Relaxed structures from a DFT study of these cases:
- solid Al(py)Cl3; molecular crystal, 4 formula units per primitive cell, hypothetical packing copied from the Ga analogue
- gaseous Al(py)Cl3; 4 formula units per primitive cell, hypothetical packing copied from the Ga analogue

They can include metastable forms, forms that only their symmetry keeps from distorting, and reference structures, such as a clean host or a free molecule. Many lattices were held, and may come from another functional.

The crystal (AlC5H5NCl3), relaxed in rev-vdW-DF2 with the lattice free:
{"group": "P2_1/c", "cell": {"a": 6.345, "b": 15.833, "c": 9.745, "beta": 115.87}, "sites": [["Al", "4e", 0.1857, 0.6883, 0.7779], ["C", "4e", 0.0904, 0.6381, 0.196], ["C", "4e", 0.1321, 0.5523, 0.1956], ["C", "4e", 0.3598, 0.5222, 0.2782], ["C", "4e", 0.4613, 0.0792, 0.1409], ["C", "4e", 0.4854, 0.6643, 0.3563], ["Cl", "4e", 0.1501, 0.1884, 0.7191], ["Cl", "4e", 0.1615, 0.632, 0.5717], ["Cl", "4e", 0.451, 0.6296, 0.9747], ["H", "4e", 0.0136, 0.0098, 0.3688], ["H", "4e", 0.0851, 0.1645, 0.3662], ["H", "4e", 0.2808, 0.0583, 0.0751], ["H", "4e", 0.3813, 0.2111, 0.0805], ["H", "4e", 0.3977, 0.0452, 0.7798], ["N", "4e", 0.2644, 0.6934, 0.2759]]}

A free molecule (1 Al, 5 C, 3 Cl, 5 H and 1 N atoms), relaxed in rev-vdW-DF2:
15
pbc="F F F"
H 1.934 1.686 2.122
H 2.312 -0.766 1.699
H 0.082 2.85 0.877
H 0.832 -1.944 0.052
H -1.308 1.518 -0.734
Cl -2.309 0.161 -2.882
Cl -0.196 -2.721 -2.461
Cl -2.882 -2.124 -0.178
C 1.307 1.14 1.416
C 1.52 -0.219 1.186
C 0.282 1.789 0.73
C 0.706 -0.884 0.28
C -0.497 1.064 -0.162
N -0.288 -0.252 -0.382
Al -1.498 -1.298 -1.564

A free molecule (1 Al, 5 C, 3 Cl, 5 H and 1 N atoms), relaxed in rev-vdW-DF2:
15
pbc="F F F"
H 2.343 2.264 -0.687
H 1.449 1.976 1.647
H 1.427 0.796 -2.515
H -0.313 0.244 2.056
H -0.34 -0.894 -1.931
Cl -0.793 -2.902 2.01
Cl -3.326 -0.484 1.337
Cl -2.222 -2.685 -1.285
C 1.575 1.519 -0.473
C 1.083 1.364 0.824
C 1.071 0.709 -1.488
C 0.107 0.408 1.062
C 0.094 -0.23 -1.181
N -0.379 -0.377 0.074
Al -1.776 -1.708 0.551
